Relaxed crystal structures

ThIr2Si2 (P4/nmm), relaxed in r2SCAN:
{"group": "P4/nmm", "origin": 2, "cell": {"a": 4.18, "c": 9.923}, "sites": [["Th", "2c", 0.25, 0.25, 0.2568], ["Ir", "2a", 0.75, 0.25, 0], ["Ir", "2c", 0.25, 0.25, 0.6262], ["Si", "2b", 0.75, 0.25, 0.5], ["Si", "2c", 0.25, 0.25, 0.8701]]}

Ir2Si (Pnma), relaxed in r2SCAN:
{"group": "Pnma", "cell": {"a": 5.28, "b": 3.985, "c": 7.669}, "sites": [["Ir", "4c", 0.8398, 0.25, 0.074], ["Ir", "4c", 0.9768, 0.25, 0.7], ["Si", "4c", 0.2937, 0.25, 0.101]]}

Ir2GeSi (P21/m), relaxed in r2SCAN:
{"group": "P2_1/m", "cell": {"a": 5.536, "b": 3.445, "c": 6.258, "beta": 89.94}, "sites": [["Ir", "2e", -0.0017, 0.25, 0.2184], ["Ir", "2e", 0.5032, 0.25, 0.3053], ["Si", "2e", 0.1831, 0.25, 0.5706], ["Ge", "2e", 0.6892, 0.25, 0.9265]]}

RhSi (Pnma), no spin, relaxed in r2SCAN:
{"group": "Pnma", "cell": {"a": 5.545, "b": 3.089, "c": 6.379}, "sites": [["Rh", "4c", 0.0021, 0.25, 0.2026], ["Si", "4c", 0.1838, 0.25, 0.5568]]}

ThIr3Si2 (Imma), relaxed in r2SCAN:
{"group": "Imma", "cell": {"a": 7.208, "b": 9.76, "c": 5.624}, "sites": [["Th", "4e", 0, 0.25, 0.7193], ["Ir", "4c", 0.25, 0.25, 0.25], ["Ir", "8f", 0.282, 0, 0], ["Si", "8h", 0, 0.0804, 0.2002]]}

LaIr3Si2 (Imma), no spin, relaxed in r2SCAN:
{"group": "Imma", "cell": {"a": 7.189, "b": 9.831, "c": 5.648}, "sites": [["La", "4e", 0, 0.25, 0.7221], ["Ir", "4c", 0.25, 0.25, 0.25], ["Ir", "8f", 0.2798, 0, 0], ["Si", "8h", 0, 0.0786, 0.2025]]}

Ir3PtSi4 (Pm), relaxed in r2SCAN:
{"group": "Pm", "cell": {"a": 5.484, "b": 3.422, "c": 6.153, "beta": 90.39}, "sites": [["Pt", "1a", 0.001, 0, 0.203], ["Ir", "1a", 0.5009, 0, 0.2941], ["Ir", "1b", 1.0094, 0.5, 0.7936], ["Ir", "1b", 0.5088, 0.5, 0.7011], ["Si", "1a", 0.1921, 0, 0.5769], ["Si", "1a", 0.6817, 0, 0.9241], ["Si", "1b", 0.8211, 0.5, 0.4307], ["Si", "1b", 0.3363, 0.5, 0.0656]]}

OsIr2PtSi4 (Pm), no spin, relaxed in r2SCAN:
{"group": "Pm", "cell": {"a": 5.582, "b": 3.221, "c": 6.318, "beta": 90.23}, "sites": [["Pt", "1a", 0.001, 0, 0.203], ["Ir", "1a", 0.5017, 0, 0.2852], ["Os", "1b", 1.0019, 0.5, 0.7948], ["Ir", "1b", 0.5022, 0.5, 0.6941], ["Si", "1a", 0.1902, 0, 0.561], ["Si", "1a", 0.6873, 0, 0.9273], ["Si", "1b", 0.8219, 0.5, 0.4389], ["Si", "1b", 0.329, 0.5, 0.0503]]}

Ir4GeSi3 (Pm), relaxed in r2SCAN:
{"group": "Pm", "cell": {"a": 5.543, "b": 3.355, "c": 6.249, "beta": 89.93}, "sites": [["Ir", "1a", 0.002, 0, 0.213], ["Ir", "1a", 0.4981, 0, 0.2972], ["Ir", "1b", 0.0034, 0.5, 0.7909], ["Ir", "1b", 0.4946, 0.5, 0.6966], ["Si", "1a", 0.1809, 0, 0.568], ["Ge", "1a", 0.684, 0, 0.9312], ["Si", "1b", 0.818, 0.5, 0.4338], ["Si", "1b", 0.313, 0.5, 0.0698]]}

RhIr3GeSi3 (Pm), no spin, relaxed in r2SCAN:
{"group": "Pm", "cell": {"a": 5.575, "b": 3.252, "c": 6.325, "beta": 90.03}, "sites": [["Ir", "1a", 0.002, 0, 0.213], ["Ir", "1a", 0.4968, 0, 0.2985], ["Rh", "1b", -0.0013, 0.5, 0.7935], ["Ir", "1b", 0.4899, 0.5, 0.6976], ["Si", "1a", 0.1803, 0, 0.5668], ["Ge", "1a", 0.6831, 0, 0.9372], ["Si", "1b", 0.8129, 0.5, 0.4402], ["Si", "1b", 0.3108, 0.5, 0.0636]]}

RhIr3Ge2Si2 (Pm), relaxed in r2SCAN:
{"group": "Pm", "cell": {"a": 5.562, "b": 3.367, "c": 6.305, "beta": 90.05}, "sites": [["Ir", "1a", 0, 0, 0.216], ["Ir", "1a", 0.5041, 0, 0.3018], ["Rh", "1b", -0.0015, 0.5, 0.7814], ["Ir", "1b", 0.4938, 0.5, 0.6903], ["Si", "1a", 0.1854, 0, 0.5662], ["Ge", "1a", 0.6901, 0, 0.9268], ["Si", "1b", 0.8147, 0.5, 0.4308], ["Ge", "1b", 0.3102, 0.5, 0.0643]]}
